Relaxed structures from a DFT study of the etch step (*O)3Si(OH) + H2O(g) → (*O)2Si(OH)2 + *OH (H2O breaking the Si-O back bond, with a neighbouring group of the surface as the proton's relay) on α-cristobalite SiO2(101) with 4.9 single silanols per nm²

They can include metastable forms, forms that only their symmetry keeps from distorting, and reference structures, such as a clean host or a free molecule. Many lattices were held, and may come from another functional. Learned potentials proposed many of the starting structures, and made any amorphous part.

A slab (18 H, 65 O and 32 Si atoms), relaxed in r2SCAN+rVV10 with the first 40 atoms held:
115
Lattice="12.8567 0 0 -2.0524 12.6918 0 0 0 22.5" pbc="T T F"
H 7.08 2.814 6
H 3.353 5.987 6
H -0.375 9.16 6
H 8.755 12.333 6
H 1.73 0.184 6.474
H 10.859 3.357 6.474
H 7.132 6.53 6.474
H 3.405 9.703 6.474
O 5.86 1.102 7.332
O 2.133 4.275 7.332
O 11.262 7.448 7.332
O 7.535 10.621 7.332
Si 6.589 2.542 7.355
Si 2.862 5.715 7.355
Si -0.866 8.888 7.355
Si 8.264 12.061 7.355
Si 2.254 0.295 7.843
O 9.267 0.518 7.774
Si 11.383 3.467 7.843
O 5.539 3.691 7.774
Si 7.656 6.64 7.843
O 1.812 6.864 7.774
Si 3.929 9.813 7.843
O 10.941 10.037 7.774
O 0 2.816 7.898
O 9.129 5.989 7.898
O 5.402 9.162 7.898
O 1.675 12.335 7.898
Si 5.232 0.017 8.345
O 2.383 1.84 8.29
Si 1.505 3.19 8.345
O 11.512 5.013 8.29
Si 10.634 6.363 8.345
O 7.785 8.186 8.29
Si 6.907 9.536 8.345
O 4.058 11.358 8.29
O 7.806 2.577 8.414
O 4.078 5.75 8.414
O 0.351 8.923 8.414
O 9.481 12.096 8.414
Si 9.112 1.724 8.84
Si 10.774 11.24 8.846
O 10.411 2.68 8.864
Si 5.378 4.893 8.854
O 6.68 5.849 8.865
Si 1.643 8.061 8.855
O 2.954 9.012 8.87
O -0.77 12.184 8.869
O 1.562 3.835 9.818
O 10.701 7.02 9.811
O 6.905 10.165 9.841
O 5.274 0.574 9.868
O 8.956 1.148 10.335
O 1.395 7.453 10.332
O 10.485 10.695 10.339
O 5.2 4.322 10.358
O 9.225 5.311 11.137
O 0.303 1.975 11.175
Si 10.038 6.706 11.238
Si 0.94 3.463 11.251
O 5.534 8.513 11.326
Si 6.343 9.923 11.337
Si 4.717 0.302 11.364
O 1.95 11.546 11.421
O -0.204 4.54 11.622
O 9.017 7.888 11.614
O 3.659 1.487 11.702
Si 9.51 1.397 11.832
O -0.267 10.187 11.809
Si 11.105 10.779 11.826
O 5.391 11.135 11.808
Si 5.705 4.504 11.889
Si 1.88 7.552 11.871
O 10.977 0.761 12.045
O 3.404 7.02 11.969
O 7.191 3.908 12.098
O 9.633 2.963 12.202
Si 12.528 1.042 12.346
Si 8.738 4.3 12.311
O 5.786 6.067 12.307
O 2.108 3.537 12.365
O 11.203 6.644 12.357
Si 4.91 7.425 12.353
O 1.872 9.054 12.422
O 7.557 9.901 12.405
O -1.626 12.305 12.379
O 5.893 0.421 12.478
Si 1.206 10.528 12.45
Si -0.392 5.705 12.734
O 8.486 0.675 12.824
Si 3.42 2.679 12.77
O 4.692 3.675 12.841
O 0.939 6.614 12.798
Si 8.842 8.999 12.777
O 10.149 9.951 12.84
Si 5.192 12.318 12.901
O 3.327 10.603 13.701
O -0.133 1.809 13.779
O 8.962 5.019 13.761
H 3.755 9.736 13.802
O 4.89 8.083 13.852
O 0.887 11.259 13.889
H -0.032 11.541 13.958
H 0.778 1.83 14.114
H 9.869 4.971 14.102
O 3.025 2.046 14.224
O -0.792 5.01 14.154
O 8.536 8.278 14.2
H -0.522 4.087 14.26
H 8.721 7.331 14.252
H 5.745 8.261 14.264
H 3.51 1.262 14.502
O 5.282 11.919 14.49
H 3.332 10.991 14.582
H 6.023 12.371 14.907

A slab (18 H, 65 O and 32 Si atoms), relaxed in r2SCAN+rVV10 with the first 40 atoms held:
115
Lattice="12.8567 0 0 -2.0524 12.6918 0 0 0 22.5" pbc="T T F"
H 7.08 2.814 6
H 3.353 5.987 6
H -0.375 9.16 6
H 8.755 12.333 6
H 1.73 0.184 6.474
H 10.859 3.357 6.474
H 7.132 6.53 6.474
H 3.405 9.703 6.474
O 5.86 1.102 7.332
O 2.133 4.275 7.332
O 11.262 7.448 7.332
O 7.535 10.621 7.332
Si 6.589 2.542 7.355
Si 2.862 5.715 7.355
Si -0.866 8.888 7.355
Si 8.264 12.061 7.355
Si 2.254 0.295 7.843
O 9.267 0.518 7.774
Si 11.383 3.467 7.843
O 5.539 3.691 7.774
Si 7.656 6.64 7.843
O 1.812 6.864 7.774
Si 3.929 9.813 7.843
O 10.941 10.037 7.774
O 0 2.816 7.898
O 9.129 5.989 7.898
O 5.402 9.162 7.898
O 1.675 12.335 7.898
Si 5.232 0.017 8.345
O 2.383 1.84 8.29
Si 1.505 3.19 8.345
O 11.512 5.013 8.29
Si 10.634 6.363 8.345
O 7.785 8.186 8.29
Si 6.907 9.536 8.345
O 4.058 11.358 8.29
O 7.806 2.577 8.414
O 4.078 5.75 8.414
O 0.351 8.923 8.414
O 9.481 12.096 8.414
Si 10.782 11.241 8.847
Si 9.099 1.713 8.867
O 10.408 2.667 8.867
Si 5.378 4.89 8.857
O 6.681 5.849 8.866
Si 1.649 8.066 8.852
O 2.956 9.017 8.868
O -0.77 12.192 8.868
O 5.283 0.725 9.782
O 1.554 3.827 9.826
O 10.7 6.973 9.833
O 6.836 10.182 9.834
O 10.59 10.671 10.348
O 8.899 1.137 10.372
O 5.19 4.319 10.356
O 1.434 7.508 10.352
Si 4.637 0.471 11.223
O 0.153 2.099 11.208
O 9.331 5.204 11.225
O 2.03 11.638 11.233
Si 0.901 3.535 11.266
Si 10.081 6.637 11.278
Si 6.401 9.835 11.347
O 5.718 8.372 11.37
O 3.423 1.518 11.506
O -0.132 4.719 11.623
O 9.03 7.799 11.649
Si -1.67 10.836 11.844
Si 9.434 1.279 11.897
Si 5.68 4.434 11.898
Si 1.991 7.662 11.866
O -0.158 10.3 11.938
O 10.931 0.68 12.015
O 3.471 7.035 11.972
O 5.408 10.923 12.038
O 7.179 3.862 12.076
O 5.829 0.812 12.255
Si 12.455 1.071 12.337
O 9.538 2.828 12.342
O 2.135 9.212 12.309
O 7.738 9.944 12.261
Si 1.369 10.63 12.317
O -1.615 12.382 12.313
O 2.045 3.559 12.413
Si 8.719 4.218 12.37
O 5.765 5.964 12.403
O 11.237 6.711 12.404
Si 4.981 7.374 12.428
Si 3.335 2.622 12.701
Si 8.953 8.991 12.729
O 4.644 3.566 12.794
Si -0.299 5.852 12.772
O 0.979 6.842 12.83
O 10.271 9.922 12.817
O 8.517 0.46 12.944
H 5.709 0.719 13.208
Si 5.717 11.791 13.382
O -0.251 1.787 13.798
O 8.894 4.956 13.817
O 1.473 11.37 13.775
O 4.952 8.039 13.904
H 3.132 0.865 14.074
O 3.07 1.831 14.105
H 2.387 11.419 14.101
H 0.625 1.717 14.201
H 9.782 4.909 14.197
O -0.623 5.149 14.204
O 8.577 8.421 14.203
O 4.322 12.047 14.25
H -0.308 4.246 14.325
H 5.74 8.467 14.256
H 8.694 7.477 14.356
H 7.435 10.72 14.392
O 6.528 10.99 14.549
H 4.494 11.863 15.181

A slab (18 H, 65 O and 32 Si atoms), relaxed in r2SCAN+rVV10 with the first 40 atoms held:
115
Lattice="12.8567 0 0 -2.0524 12.6918 0 0 0 22.5" pbc="T T F"
H 7.08 2.814 6
H 3.353 5.987 6
H -0.375 9.16 6
H 8.755 12.333 6
H 1.73 0.184 6.474
H 10.859 3.357 6.474
H 7.132 6.53 6.474
H 3.405 9.703 6.474
O 5.86 1.102 7.332
O 2.133 4.275 7.332
O 11.262 7.448 7.332
O 7.535 10.621 7.332
Si 6.589 2.542 7.355
Si 2.862 5.715 7.355
Si -0.866 8.888 7.355
Si 8.264 12.061 7.355
Si 2.254 0.295 7.843
O 9.267 0.518 7.774
Si 11.383 3.467 7.843
O 5.539 3.691 7.774
Si 7.656 6.64 7.843
O 1.812 6.864 7.774
Si 3.929 9.813 7.843
O 10.941 10.037 7.774
O 0 2.816 7.898
O 9.129 5.989 7.898
O 5.402 9.162 7.898
O 1.675 12.335 7.898
Si 5.232 0.017 8.345
O 2.383 1.84 8.29
Si 1.505 3.19 8.345
O 11.512 5.013 8.29
Si 10.634 6.363 8.345
O 7.785 8.186 8.29
Si 6.907 9.536 8.345
O 4.058 11.358 8.29
O 7.806 2.577 8.414
O 4.078 5.75 8.414
O 0.351 8.923 8.414
O 9.481 12.096 8.414
Si 10.773 11.235 8.849
Si 9.109 1.721 8.851
O 10.409 2.678 8.866
Si 5.379 4.894 8.854
O 6.682 5.85 8.864
Si 1.65 8.065 8.857
O 2.953 9.022 8.865
O -0.773 12.185 8.869
O 5.233 0.611 9.849
O 1.544 3.83 9.825
O 10.673 7.015 9.817
O 6.933 10.187 9.82
O 10.496 10.653 10.327
O 8.939 1.152 10.355
O 5.205 4.33 10.359
O 1.466 7.491 10.358
O 0.148 2.119 11.235
O 9.224 5.329 11.202
O 5.466 8.525 11.217
Si 4.607 0.412 11.323
Si 0.889 3.56 11.27
Si 10.003 6.748 11.253
Si 6.273 9.928 11.262
O 1.763 11.7 11.412
O -0.161 4.743 11.602
O 8.969 7.939 11.594
O 5.263 11.138 11.624
O 3.625 1.65 11.652
Si 11.049 10.81 11.839
Si 9.449 1.371 11.879
Si 5.692 4.557 11.889
Si 1.931 7.69 11.9
O -0.347 10.138 11.912
O 10.916 0.755 12.122
O 7.162 3.94 12.136
O 3.414 7.093 12.136
O -1.643 12.367 12.24
O 9.549 2.935 12.263
O 5.811 6.126 12.26
O 2.029 9.247 12.31
O 5.808 0.452 12.417
Si 12.477 1.076 12.368
O 2.041 3.607 12.403
Si 8.712 4.311 12.362
O 11.161 6.754 12.383
Si 4.955 7.492 12.366
O 7.432 9.931 12.388
Si 1.123 10.588 12.416
Si -0.383 5.878 12.74
Si 8.746 9.057 12.747
Si 5.087 12.288 12.744
O 8.402 0.59 12.835
Si 3.38 2.784 12.79
O 0.895 6.863 12.832
O 10.024 10.043 12.834
O 4.645 3.792 12.852
O -0.138 1.745 13.835
O 8.949 5.022 13.813
O 5.178 8.208 13.819
O 0.983 11.116 13.924
H 9.86 4.981 14.144
H 0.769 1.692 14.173
O 3.053 2.118 14.23
O -0.749 5.159 14.158
H 6.088 8.175 14.153
O 8.385 8.324 14.157
O 4.851 11.599 14.216
H -0.364 4.289 14.321
H 8.714 7.424 14.279
H 4.896 10.633 14.251
H 1.606 11.707 14.386
H 3.703 1.508 14.625
H 3.502 12.417 15.057
O 4.686 0.1 15.324
H 2.55 12.636 16.271

A slab (18 H, 65 O and 32 Si atoms), relaxed in r2SCAN+rVV10 with the first 40 atoms held:
115
Lattice="12.8567 0 0 -2.0524 12.6918 0 0 0 22.5" pbc="T T F"
H 7.08 2.814 6
H 3.353 5.987 6
H -0.375 9.16 6
H 8.755 12.333 6
H 1.73 0.184 6.474
H 10.859 3.357 6.474
H 7.132 6.53 6.474
H 3.405 9.703 6.474
O 5.86 1.102 7.332
O 2.133 4.275 7.332
O 11.262 7.448 7.332
O 7.535 10.621 7.332
Si 6.589 2.542 7.355
Si 2.862 5.715 7.355
Si -0.866 8.888 7.355
Si 8.264 12.061 7.355
Si 2.254 0.295 7.843
O 9.267 0.518 7.774
Si 11.383 3.467 7.843
O 5.539 3.691 7.774
Si 7.656 6.64 7.843
O 1.812 6.864 7.774
Si 3.929 9.813 7.843
O 10.941 10.037 7.774
O 0 2.816 7.898
O 9.129 5.989 7.898
O 5.402 9.162 7.898
O 1.675 12.335 7.898
Si 5.232 0.017 8.345
O 2.383 1.84 8.29
Si 1.505 3.19 8.345
O 11.512 5.013 8.29
Si 10.634 6.363 8.345
O 7.785 8.186 8.29
Si 6.907 9.536 8.345
O 4.058 11.358 8.29
O 7.806 2.577 8.414
O 4.078 5.75 8.414
O 0.351 8.923 8.414
O 9.481 12.096 8.414
Si 9.103 1.716 8.859
O 10.405 2.674 8.862
Si 5.379 4.891 8.854
O 6.68 5.846 8.865
Si 1.649 8.065 8.855
O 2.956 9.025 8.877
Si 10.783 11.24 8.854
O -0.769 12.194 8.865
O 5.26 0.674 9.814
O 1.526 3.843 9.817
O 10.645 7.003 9.826
O 6.907 10.158 9.83
O 8.908 1.135 10.352
O 5.185 4.306 10.352
O 1.441 7.507 10.356
O 10.617 10.678 10.36
O 0.006 2.216 11.218
Si 0.824 3.613 11.246
O 5.63 8.312 11.22
Si 4.598 0.484 11.265
O 9.09 5.445 11.266
Si 9.957 6.815 11.27
Si 6.246 9.816 11.262
H 4.186 10.671 11.254
O 1.946 11.665 11.317
O 3.421 1.576 11.506
O -0.173 4.842 11.559
O 8.996 8.072 11.586
O 5.051 10.857 11.641
Si 9.37 1.413 11.882
Si 5.64 4.441 11.9
Si 1.928 7.697 11.892
Si -1.77 10.939 11.892
O 9.561 3.003 12.138
O 3.406 7.082 12.077
O -0.276 10.375 12.144
O 10.825 0.771 12.162
O 7.125 3.85 12.15
O -1.682 12.511 12.244
O 2.056 9.259 12.29
O 5.711 0.767 12.375
Si 12.368 1.179 12.372
O 1.984 3.616 12.379
Si 8.662 4.323 12.361
O 5.721 5.971 12.384
O 11.12 6.797 12.399
Si 4.959 7.391 12.387
O 7.396 10.009 12.38
Si 1.281 10.671 12.43
Si 3.261 2.674 12.698
Si -0.411 5.93 12.738
Si 8.743 9.181 12.745
O 4.598 3.59 12.808
O 0.867 6.922 12.838
O 10.024 10.169 12.841
O 8.302 0.747 12.879
Si 6.83 0.583 13.535
H 4.894 11.087 13.746
O -0.242 1.884 13.822
O 5.098 8.144 13.815
O 8.871 4.93 13.855
O 1.494 11.347 13.894
O 2.887 1.945 14.103
O -0.753 5.174 14.137
H 0.661 1.807 14.167
H 9.771 4.878 14.208
H 5.983 8.224 14.194
O 8.393 8.465 14.161
H 2.406 11.354 14.232
H 3.288 1.09 14.306
H -0.398 4.286 14.267
O 4.569 11.835 14.265
H 6.281 2.552 14.422
H 8.873 7.668 14.407
O 6.551 1.671 14.698

A slab (18 H, 65 O and 32 Si atoms), relaxed in r2SCAN+rVV10 with the first 40 atoms held:
115
Lattice="12.8567 0 0 -2.0524 12.6918 0 0 0 22.5" pbc="T T F"
H 7.08 2.814 6
H 3.353 5.987 6
H -0.375 9.16 6
H 8.755 12.333 6
H 1.73 0.184 6.474
H 10.859 3.357 6.474
H 7.132 6.53 6.474
H 3.405 9.703 6.474
O 5.86 1.102 7.332
O 2.133 4.275 7.332
O 11.262 7.448 7.332
O 7.535 10.621 7.332
Si 6.589 2.542 7.355
Si 2.862 5.715 7.355
Si -0.866 8.888 7.355
Si 8.264 12.061 7.355
Si 2.254 0.295 7.843
O 9.267 0.518 7.774
Si 11.383 3.467 7.843
O 5.539 3.691 7.774
Si 7.656 6.64 7.843
O 1.812 6.864 7.774
Si 3.929 9.813 7.843
O 10.941 10.037 7.774
O 0 2.816 7.898
O 9.129 5.989 7.898
O 5.402 9.162 7.898
O 1.675 12.335 7.898
Si 5.232 0.017 8.345
O 2.383 1.84 8.29
Si 1.505 3.19 8.345
O 11.512 5.013 8.29
Si 10.634 6.363 8.345
O 7.785 8.186 8.29
Si 6.907 9.536 8.345
O 4.058 11.358 8.29
O 7.806 2.577 8.414
O 4.078 5.75 8.414
O 0.351 8.923 8.414
O 9.481 12.096 8.414
Si 5.381 4.893 8.85
Si 9.102 1.715 8.86
O 10.405 2.672 8.862
O 6.681 5.85 8.863
Si 1.649 8.063 8.852
O 2.953 9.027 8.876
Si 10.782 11.239 8.853
O -0.77 12.193 8.865
O 5.234 0.658 9.826
O 1.523 3.826 9.826
O 10.652 7.016 9.821
O 6.916 10.176 9.823
O 5.203 4.31 10.343
O 1.451 7.473 10.34
O 8.904 1.134 10.357
O 10.611 10.665 10.353
O -0.017 2.214 11.23
O 5.601 8.352 11.189
Si 6.243 9.841 11.249
Si 4.576 0.508 11.289
Si 0.813 3.604 11.254
O 9.127 5.444 11.262
Si 9.971 6.825 11.267
H 4.189 10.699 11.259
O 1.912 11.7 11.385
O 3.433 1.63 11.538
O -0.175 4.844 11.556
O 8.994 8.069 11.587
O 5.06 10.899 11.624
Si 9.377 1.415 11.883
Si 5.678 4.475 11.884
Si 1.95 7.681 11.869
Si 11.089 10.92 11.883
O 9.588 3.002 12.131
O 7.154 3.864 12.119
O 3.426 7.062 12.07
O -0.284 10.331 12.13
O 10.821 0.748 12.165
O 2.08 9.253 12.215
O -1.673 12.494 12.223
O 5.792 6.018 12.331
O 5.712 0.782 12.384
Si 12.367 1.153 12.371
O 1.948 3.596 12.41
Si 8.686 4.323 12.353
O 11.138 6.82 12.392
Si 4.976 7.404 12.361
O 7.39 10.012 12.374
Si 1.269 10.636 12.443
Si 3.29 2.746 12.72
Si -0.399 5.944 12.726
Si 8.736 9.183 12.739
O 4.591 3.697 12.784
O 0.889 6.922 12.83
O 10.017 10.168 12.839
O 8.31 0.78 12.909
Si 6.828 0.564 13.523
H 4.901 11.058 13.701
O -0.244 1.827 13.837
O 5.118 8.155 13.791
O 8.911 4.92 13.852
O 1.447 11.182 13.954
O -0.752 5.199 14.132
H 0.642 1.708 14.207
O 3.022 2.066 14.17
H 9.831 4.92 14.157
H 6.007 8.226 14.165
O 8.379 8.472 14.158
O 4.602 11.803 14.24
H -0.347 4.338 14.293
H 2.355 11.284 14.274
H 8.867 7.682 14.411
O 6.447 1.683 14.643
H 3.797 1.764 14.658
H 7.007 1.759 15.418

A slab (18 H, 65 O and 32 Si atoms), relaxed in r2SCAN+rVV10 with the first 40 atoms held:
115
Lattice="12.8567 0 0 -2.0524 12.6918 0 0 0 22.5" pbc="T T F"
H 7.08 2.814 6
H 3.353 5.987 6
H -0.375 9.16 6
H 8.755 12.333 6
H 1.73 0.184 6.474
H 10.859 3.357 6.474
H 7.132 6.53 6.474
H 3.405 9.703 6.474
O 5.86 1.102 7.332
O 2.133 4.275 7.332
O 11.262 7.448 7.332
O 7.535 10.621 7.332
Si 6.589 2.542 7.355
Si 2.862 5.715 7.355
Si -0.866 8.888 7.355
Si 8.264 12.061 7.355
Si 2.254 0.295 7.843
O 9.267 0.518 7.774
Si 11.383 3.467 7.843
O 5.539 3.691 7.774
Si 7.656 6.64 7.843
O 1.812 6.864 7.774
Si 3.929 9.813 7.843
O 10.941 10.037 7.774
O 0 2.816 7.898
O 9.129 5.989 7.898
O 5.402 9.162 7.898
O 1.675 12.335 7.898
Si 5.232 0.017 8.345
O 2.383 1.84 8.29
Si 1.505 3.19 8.345
O 11.512 5.013 8.29
Si 10.634 6.363 8.345
O 7.785 8.186 8.29
Si 6.907 9.536 8.345
O 4.058 11.358 8.29
O 7.806 2.577 8.414
O 4.078 5.75 8.414
O 0.351 8.923 8.414
O 9.481 12.096 8.414
Si 9.104 1.717 8.852
O 10.405 2.676 8.862
Si 5.379 4.892 8.853
O 6.682 5.845 8.865
Si 1.652 8.067 8.853
O 2.957 9.017 8.866
Si 10.782 11.24 8.853
O -0.772 12.194 8.866
O 5.26 0.675 9.817
O 1.524 3.844 9.817
O 10.648 7.003 9.827
O 6.9 10.172 9.826
O 8.92 1.133 10.348
O 5.196 4.304 10.353
O 1.446 7.511 10.358
O 10.6 10.678 10.358
Si 4.566 0.471 11.248
O 0 2.228 11.226
Si 0.821 3.624 11.245
O 5.648 8.331 11.237
O 9.058 5.485 11.277
Si 9.953 6.837 11.268
Si 6.228 9.855 11.256
O 1.822 11.702 11.295
O 3.434 1.614 11.482
O 5.037 10.908 11.534
O -0.179 4.852 11.553
O 9.007 8.102 11.578
Si 9.384 1.451 11.863
Si 5.637 4.451 11.903
Si 1.929 7.714 11.892
Si 11.065 10.941 11.889
O 9.578 3.043 12.083
O 3.408 7.107 12.097
O 10.82 0.795 12.193
O 7.121 3.853 12.18
O -0.316 10.346 12.154
O -1.687 12.515 12.23
O 2.03 9.272 12.302
O 5.659 0.709 12.405
Si 12.373 1.186 12.378
O 1.977 3.631 12.382
Si 8.66 4.342 12.355
O 5.722 5.983 12.374
O 11.112 6.803 12.401
Si 4.967 7.41 12.387
O 7.384 10.017 12.389
Si 1.24 10.674 12.409
H 4.759 10.956 12.464
Si 3.259 2.69 12.686
Si -0.412 5.942 12.73
Si 8.73 9.197 12.741
O 4.59 3.61 12.813
O 0.868 6.927 12.836
O 8.29 0.843 12.877
O 9.999 10.197 12.855
Si 6.822 0.652 13.509
O -0.219 1.875 13.834
O 5.128 8.135 13.832
O 8.891 4.9 13.866
O 1.453 11.358 13.878
H 0.698 1.823 14.146
O 2.881 1.932 14.079
O -0.762 5.184 14.13
O 4.594 11.83 14.134
H 3.253 1.055 14.237
H 9.81 4.899 14.172
H 6.034 8.215 14.161
O 8.385 8.468 14.158
H 2.345 11.278 14.243
H -0.386 4.305 14.267
H 8.895 7.694 14.412
H 6.542 2.632 14.515
O 6.55 1.691 14.715
H 5.242 11.516 14.771

A slab (18 H, 65 O and 32 Si atoms), relaxed in r2SCAN+rVV10 with the first 40 atoms held:
115
Lattice="12.8567 0 0 -2.0524 12.6918 0 0 0 22.5" pbc="T T F"
H 7.08 2.814 6
H 3.353 5.987 6
H -0.375 9.16 6
H 8.755 12.333 6
H 1.73 0.184 6.474
H 10.859 3.357 6.474
H 7.132 6.53 6.474
H 3.405 9.703 6.474
O 5.86 1.102 7.332
O 2.133 4.275 7.332
O 11.262 7.448 7.332
O 7.535 10.621 7.332
Si 6.589 2.542 7.355
Si 2.862 5.715 7.355
Si -0.866 8.888 7.355
Si 8.264 12.061 7.355
Si 2.254 0.295 7.843
O 9.267 0.518 7.774
Si 11.383 3.467 7.843
O 5.539 3.691 7.774
Si 7.656 6.64 7.843
O 1.812 6.864 7.774
Si 3.929 9.813 7.843
O 10.941 10.037 7.774
O 0 2.816 7.898
O 9.129 5.989 7.898
O 5.402 9.162 7.898
O 1.675 12.335 7.898
Si 5.232 0.017 8.345
O 2.383 1.84 8.29
Si 1.505 3.19 8.345
O 11.512 5.013 8.29
Si 10.634 6.363 8.345
O 7.785 8.186 8.29
Si 6.907 9.536 8.345
O 4.058 11.358 8.29
O 7.806 2.577 8.414
O 4.078 5.75 8.414
O 0.351 8.923 8.414
O 9.481 12.096 8.414
Si 9.103 1.716 8.859
O 10.405 2.674 8.862
Si 5.379 4.891 8.854
O 6.68 5.846 8.865
Si 1.649 8.065 8.855
O 2.956 9.026 8.877
Si 10.783 11.24 8.854
O -0.769 12.194 8.865
O 5.257 0.673 9.815
O 1.525 3.843 9.817
O 10.644 7.004 9.826
O 6.906 10.16 9.83
O 8.909 1.134 10.352
O 5.188 4.306 10.351
O 1.441 7.504 10.355
O 10.618 10.677 10.36
O 0.004 2.218 11.218
Si 0.822 3.615 11.245
O 5.626 8.315 11.217
Si 4.596 0.486 11.268
O 9.087 5.449 11.268
Si 9.955 6.819 11.27
Si 6.244 9.819 11.261
H 4.183 10.673 11.253
O 1.942 11.669 11.323
O 3.422 1.581 11.51
O -0.175 4.844 11.557
O 8.995 8.076 11.585
O 5.049 10.861 11.638
Si 9.37 1.415 11.882
Si 5.641 4.444 11.9
Si 1.928 7.696 11.891
Si -1.77 10.94 11.892
O 9.562 3.005 12.133
O 3.405 7.08 12.078
O -0.278 10.374 12.148
O 10.824 0.772 12.164
O 7.125 3.852 12.157
O -1.682 12.512 12.241
O 2.057 9.259 12.284
O 5.712 0.769 12.375
Si 12.367 1.179 12.372
O 1.982 3.62 12.379
Si 8.663 4.324 12.362
O 5.725 5.976 12.38
O 11.119 6.8 12.398
Si 4.958 7.393 12.386
O 7.393 10.012 12.379
Si 1.28 10.67 12.433
Si 3.26 2.682 12.699
Si -0.413 5.932 12.736
Si 8.74 9.185 12.743
O 4.596 3.598 12.808
O 0.866 6.923 12.838
O 10.021 10.172 12.841
O 8.301 0.752 12.88
Si 6.83 0.582 13.535
H 4.89 11.086 13.739
O -0.241 1.883 13.822
O 5.098 8.146 13.813
O 8.876 4.927 13.858
O 1.495 11.335 13.901
O 2.884 1.959 14.107
O -0.757 5.176 14.135
H 0.663 1.806 14.166
H 9.778 4.883 14.204
H 5.984 8.226 14.192
O 8.389 8.469 14.16
H 2.408 11.346 14.235
H 3.313 1.126 14.335
H -0.399 4.289 14.267
O 4.568 11.832 14.262
H 6.325 2.558 14.434
H 8.879 7.681 14.414
O 6.547 1.663 14.705

A slab (18 H, 65 O and 32 Si atoms), relaxed in r2SCAN+rVV10 with the first 40 atoms held:
115
Lattice="12.8567 0 0 -2.0524 12.6918 0 0 0 22.5" pbc="T T F"
H 7.08 2.814 6
H 3.353 5.987 6
H -0.375 9.16 6
H 8.755 12.333 6
H 1.73 0.184 6.474
H 10.859 3.357 6.474
H 7.132 6.53 6.474
H 3.405 9.703 6.474
O 5.86 1.102 7.332
O 2.133 4.275 7.332
O 11.262 7.448 7.332
O 7.535 10.621 7.332
Si 6.589 2.542 7.355
Si 2.862 5.715 7.355
Si -0.866 8.888 7.355
Si 8.264 12.061 7.355
Si 2.254 0.294 7.843
O 9.266 0.518 7.774
Si 11.383 3.467 7.843
O 5.539 3.691 7.774
Si 7.656 6.64 7.843
O 1.812 6.864 7.774
Si 3.929 9.813 7.843
O 10.942 10.037 7.774
O 0 2.816 7.898
O 9.129 5.989 7.898
O 5.402 9.162 7.898
O 1.675 12.335 7.898
Si 5.232 0.017 8.345
O 2.383 1.84 8.29
Si 1.505 3.19 8.345
O 11.512 5.013 8.29
Si 10.634 6.363 8.345
O 7.785 8.186 8.29
Si 6.907 9.536 8.345
O 4.058 11.358 8.29
O 7.806 2.577 8.414
O 4.078 5.75 8.414
O 0.351 8.923 8.414
O 9.48 12.096 8.414
Si 5.382 4.895 8.848
Si 9.102 1.715 8.856
O 10.405 2.669 8.867
O 6.679 5.853 8.863
Si 1.651 8.065 8.853
O 2.954 9.022 8.864
Si 10.783 11.239 8.855
O -0.773 12.197 8.864
O 5.248 0.664 9.824
O 1.515 3.845 9.819
O 10.637 7.023 9.818
O 6.957 10.181 9.818
O 5.225 4.305 10.344
O 1.46 7.481 10.345
O 8.885 1.109 10.353
O 10.615 10.672 10.358
H 5.314 11.991 10.991
O -0.052 2.293 11.25
Si 0.797 3.671 11.25
Si 6.225 9.984 11.24
Si 4.547 0.562 11.275
O 9.034 5.547 11.284
Si 9.932 6.896 11.26
O 5.443 8.571 11.277
O 1.757 11.824 11.378
O 3.48 1.767 11.495
O -0.177 4.928 11.534
O 5.136 11.167 11.463
O 8.991 8.171 11.555
Si 9.356 1.487 11.871
Si 5.654 4.577 11.881
Si 1.915 7.754 11.879
Si 11.066 10.97 11.89
O 9.539 3.084 12.009
O 10.792 0.833 12.193
O 7.108 3.956 12.241
O 5.769 6.146 12.209
O 3.377 7.13 12.158
O 2.034 9.33 12.177
O -0.326 10.38 12.199
O -1.706 12.555 12.176
O 5.706 0.797 12.357
Si 12.35 1.214 12.379
O 1.934 3.673 12.407
Si 8.666 4.395 12.362
O 11.089 6.864 12.393
Si 4.926 7.512 12.395
O 7.358 10.065 12.394
Si 1.237 10.711 12.444
Si 3.288 2.839 12.706
Si -0.43 6.011 12.715
Si 8.714 9.251 12.736
O 4.568 3.828 12.816
O 0.835 7.012 12.834
O 8.266 0.904 12.9
O 9.978 10.252 12.852
Si 6.793 0.689 13.546
O -0.242 1.852 13.853
O 8.96 4.902 13.875
O 5.133 8.14 13.875
H 4.937 11.199 13.856
O 1.47 11.241 13.955
O 3.014 2.117 14.135
H 9.891 4.934 14.144
O -0.793 5.251 14.111
O 8.363 8.513 14.143
H 0.647 1.733 14.214
H 6.041 8.216 14.199
H -0.321 4.439 14.327
H 2.383 11.331 14.263
O 4.58 11.962 14.322
H 6.52 2.719 14.414
H 8.958 7.84 14.484
H 3.767 1.753 14.614
O 6.434 1.797 14.676
